Relaxed structures: Pnma Li3PO4(100) on Pmn21 Cu2ZnSiS4(110)

2 cells of Li3PO4(100) on 1 of Cu2ZnSiS4(110), with [010] along [001]; the film is strained by +0.6% and −0.7% in the plane and +0.0% along its normal. The learned potential PET-MAD placed the film on the substrate, for up to three pairs of terminations. DFT then relaxed up to 6 Å on each side of the interface, with the rest of the substrate held and the rest of the film rigid, and the same atoms of each slab alone.

The interface (16 Cu, 48 Li, 64 O, 16 P, 32 S, 8 Si and 8 Zn atoms), relaxed in r2SCAN+rVV10:
192
Lattice="6.0986 0 0 0 9.6847 0 0 0 53.76" pbc="T T F"
S 3.768 2.814 7.3
S 0.771 5.22 7.809
Zn 5.893 3.181 7.98
Cu 2.88 4.635 8.229
S 3.729 9.221 8.388
S 0.944 1.41 8.799
Si 3.114 1.481 8.847
Cu 5.805 9.257 9.059
Si 0.067 5.767 9.745
S 4.022 5.851 9.697
S 0.847 7.716 10.147
Cu 3.129 7.932 10.131
Cu 6.082 2.218 10.731
S 3.796 2.167 10.804
S 0.742 4.353 11.218
Zn 3.09 4.367 11.236
Zn 0.041 8.439 12.221
S 3.818 8.405 12.234
Cu 3.031 0.831 12.518
S 0.771 0.943 12.558
Cu 6.08 5.018 13.266
S 3.82 5.072 13.372
Si 3.094 7.062 13.725
S 0.954 7.02 13.773
S 4.003 1.596 14.437
Si 0.045 1.554 14.484
S 0.771 3.543 14.837
Cu 3.031 3.598 14.943
S 3.82 7.673 15.651
Cu 6.08 7.785 15.691
S 0.752 0.226 15.999
Zn 3.087 0.194 16.036
Zn 0.037 4.214 16.974
S 3.802 4.182 17.011
Cu 3.031 6.308 17.318
S 0.771 6.42 17.359
Cu 6.08 0.81 18.067
S 3.82 0.864 18.172
Si 3.094 2.854 18.525
S 0.954 2.812 18.573
S 4.003 7.073 19.237
Si 0.045 7.031 19.285
S 0.771 9.02 19.638
Cu 3.031 9.075 19.744
S 3.813 3.435 20.47
Cu 6.064 3.584 20.469
Zn 3.081 5.633 20.773
S 0.758 5.693 20.784
Zn 0.04 0.005 21.769
S 3.792 0.002 21.831
S 0.755 2.22 22.114
Cu 3.031 2.166 22.259
Cu 0.019 6.203 22.876
S 3.854 6.294 22.88
S 0.968 8.231 23.347
Si 3.114 8.263 23.276
Si 0.1 2.919 24.041
Cu 2.832 4.673 24.017
S 4.021 2.826 24.242
S 0.707 4.848 24.559
Cu 5.919 9.421 24.843
S 3.849 8.708 25.241
S 0.813 1.599 25.527
Zn 3.085 1.159 25.579
O 2.91 1.252 27.606
Li 5.608 2.987 27.598
Li 2.536 3.257 27.626
Li 2.581 7.803 27.615
O 2.75 5.917 27.681
O 5.29 6.082 27.698
Li 5.491 7.936 27.701
O 5.39 1.082 27.857
O 4.132 3.921 28.306
P 4.055 5.477 28.364
Li 0.967 5.954 28.415
O 3.961 8.793 28.44
P 4.078 0.647 28.474
Li 1.07 1.151 28.49
O 1.03 3.17 28.738
O 1.01 8.046 28.706
O 3.948 1.156 29.913
O 4.018 5.894 29.864
Li 4.036 3.195 30.095
Li 4.008 7.907 30.128
O 0.998 0.356 30.241
P 0.986 3.668 30.2
O 0.962 5.208 30.207
P 0.991 8.497 30.186
O 5.823 3.137 30.915
O 2.245 3.177 30.945
O 2.232 7.958 30.93
O 5.811 7.986 30.892
Li 2.46 1.231 31.048
Li 5.554 1.196 30.995
Li 2.488 6.004 30.992
Li 5.556 6.028 30.985
O 5.301 0.729 32.847
Li 2.516 3.615 32.782
Li 5.553 3.612 32.777
O 5.301 5.571 32.847
Li 2.516 8.457 32.782
Li 5.553 8.454 32.777
O 2.772 0.714 32.851
O 2.772 5.556 32.851
P 4.036 1.228 33.578
O 4.037 2.771 33.561
P 4.036 6.07 33.578
O 4.037 7.613 33.561
Li 0.985 0.707 33.692
Li 0.985 5.549 33.692
O 0.984 3.56 33.952
O 0.984 8.403 33.952
O 4.032 0.726 35.032
O 4.032 5.568 35.032
Li 4.03 3.58 35.294
Li 4.03 8.423 35.294
O 0.981 1.518 35.424
P 0.98 3.061 35.406
O 0.981 6.36 35.424
P 0.98 7.903 35.406
O 2.243 3.577 36.133
O 5.813 3.558 36.136
O 2.243 8.419 36.133
O 5.813 8.401 36.136
Li 2.501 0.674 36.201
Li 5.564 0.676 36.206
Li 2.501 5.517 36.201
Li 5.564 5.518 36.206
O 2.766 1.139 38.048
Li 2.514 3.096 37.978
Li 5.55 3.095 37.982
O 2.766 5.981 38.048
Li 2.514 7.939 37.978
Li 5.55 7.938 37.982
O 5.295 1.154 38.051
O 5.295 5.996 38.051
P 4.031 0.64 38.779
O 4.03 3.939 38.761
P 4.031 5.482 38.779
O 4.03 8.781 38.761
Li 0.984 1.159 38.892
Li 0.984 6.002 38.892
O 0.982 3.149 39.152
O 0.982 7.991 39.152
O 4.035 1.141 40.233
O 4.035 5.983 40.233
Li 4.035 3.13 40.493
Li 4.035 7.973 40.493
O 0.987 0.35 40.624
P 0.986 3.649 40.606
O 0.987 5.192 40.624
P 0.986 8.491 40.606
O 2.25 3.15 41.336
O 5.819 3.135 41.332
O 2.25 7.992 41.336
O 5.819 7.977 41.332
Li 2.504 1.191 41.406
Li 5.566 1.196 41.404
Li 2.504 6.033 41.406
Li 5.566 6.038 41.404
O 2.772 0.72 43.24
O 5.298 0.715 43.238
Li 2.515 3.613 43.179
Li 5.562 3.608 43.177
O 2.772 5.562 43.24
O 5.298 5.558 43.238
Li 2.515 8.455 43.179
Li 5.562 8.45 43.177
O 4.038 2.773 43.939
O 4.038 7.615 43.939
Li 0.987 0.722 44.042
P 4.036 1.233 43.959
Li 0.987 5.565 44.042
P 4.036 6.075 43.959
O 0.988 3.545 44.32
O 0.988 8.387 44.32
O 4.036 0.746 45.427
O 4.036 5.588 45.427
Li 4.037 3.514 45.719
Li 4.037 8.356 45.719
O 0.988 1.515 45.803
P 0.988 3.071 45.799
O 0.988 6.357 45.803
P 0.988 7.913 45.799
Li 2.457 0.596 46.421
Li 5.615 0.596 46.42
Li 2.457 5.438 46.421
Li 5.615 5.438 46.42
O 2.262 3.568 46.497
O 5.812 3.567 46.497
O 2.262 8.411 46.497
O 5.812 8.41 46.497

The strained slab of Pnma Li3PO4(100) alone (48 Li, 64 O and 16 P atoms), relaxed in r2SCAN+rVV10:
128
Lattice="6.0986 0 0 0 9.6847 0 0 0 32" pbc="T T F"
O 2.767 1.154 6.586
O 5.312 1.153 6.587
Li 2.564 3.02 6.644
Li 5.515 3.019 6.645
O 2.767 5.997 6.586
O 5.312 5.997 6.587
Li 2.564 7.863 6.644
Li 5.515 7.863 6.645
P 4.039 0.652 7.283
O 4.039 3.936 7.269
P 4.039 5.494 7.282
O 4.039 8.778 7.271
Li 0.991 1.081 7.356
Li 0.991 5.924 7.356
O 0.991 3.18 7.648
O 0.991 8.023 7.648
O 4.039 1.117 8.764
O 4.039 5.958 8.764
Li 4.038 3.142 9.03
Li 4.038 7.982 9.03
O 0.991 0.358 9.145
P 0.99 3.659 9.119
O 0.991 5.2 9.143
P 0.99 8.501 9.119
O 2.251 3.141 9.841
O 5.825 3.143 9.839
O 2.251 7.982 9.841
O 5.825 7.984 9.839
Li 2.513 1.188 9.907
Li 5.566 1.191 9.904
Li 2.512 6.03 9.907
Li 5.567 6.032 9.904
Li 2.517 3.617 11.689
Li 5.554 3.614 11.685
Li 2.517 8.459 11.689
Li 5.554 8.456 11.685
O 2.773 0.715 11.758
O 5.303 0.731 11.754
O 2.773 5.558 11.758
O 5.303 5.573 11.754
P 4.038 1.229 12.485
O 4.039 2.773 12.469
P 4.038 6.072 12.485
O 4.039 7.615 12.469
Li 0.987 0.708 12.599
Li 0.987 5.551 12.599
O 0.986 3.562 12.859
O 0.986 8.404 12.859
O 4.034 0.728 13.939
O 4.034 5.57 13.939
Li 4.032 3.582 14.201
Li 4.032 8.425 14.201
O 0.983 1.519 14.331
P 0.982 3.062 14.314
O 0.983 6.362 14.331
P 0.982 7.905 14.314
O 2.245 3.579 15.041
O 5.815 3.56 15.043
O 2.245 8.421 15.041
O 5.815 8.402 15.043
Li 2.503 0.676 15.109
Li 5.566 0.678 15.114
Li 2.503 5.518 15.109
Li 5.566 5.52 15.114
Li 2.516 3.098 16.886
Li 5.552 3.097 16.889
Li 2.516 7.941 16.886
Li 5.552 7.939 16.889
O 2.768 1.141 16.956
O 5.297 1.155 16.959
O 2.768 5.983 16.956
O 5.297 5.998 16.959
P 4.032 0.642 17.686
O 4.032 3.941 17.669
P 4.032 5.484 17.686
O 4.032 8.783 17.669
Li 0.985 1.161 17.799
Li 0.985 6.003 17.799
O 0.984 3.151 18.059
O 0.984 7.993 18.059
O 4.037 1.142 19.14
O 4.037 5.985 19.14
Li 4.037 3.132 19.4
Li 4.037 7.975 19.4
O 0.989 0.352 19.532
P 0.987 3.651 19.513
O 0.989 5.194 19.532
P 0.987 8.493 19.513
O 5.821 3.137 20.24
O 2.252 3.151 20.243
O 2.252 7.994 20.243
O 5.821 7.979 20.24
Li 2.505 1.192 20.314
Li 5.568 1.197 20.312
Li 2.505 6.035 20.314
Li 5.568 6.04 20.312
O 2.774 0.722 22.147
O 5.3 0.717 22.145
Li 2.516 3.614 22.087
Li 5.564 3.61 22.084
O 2.774 5.564 22.147
O 5.3 5.559 22.145
Li 2.516 8.457 22.087
Li 5.564 8.452 22.084
O 4.039 2.774 22.847
O 4.039 7.617 22.847
Li 0.988 0.724 22.95
P 4.038 1.235 22.866
Li 0.988 5.566 22.95
P 4.038 6.077 22.866
O 0.99 3.546 23.228
O 0.99 8.389 23.228
O 4.038 0.748 24.334
O 4.038 5.59 24.334
Li 4.039 3.515 24.626
Li 4.039 8.358 24.626
O 0.989 1.516 24.71
P 0.99 3.073 24.707
O 0.989 6.359 24.71
P 0.99 7.915 24.707
Li 2.459 0.598 25.329
Li 5.617 0.598 25.328
Li 2.459 5.44 25.329
Li 5.617 5.44 25.328
O 2.264 3.57 25.404
O 5.814 3.569 25.404
O 2.264 8.412 25.404
O 5.814 8.411 25.404
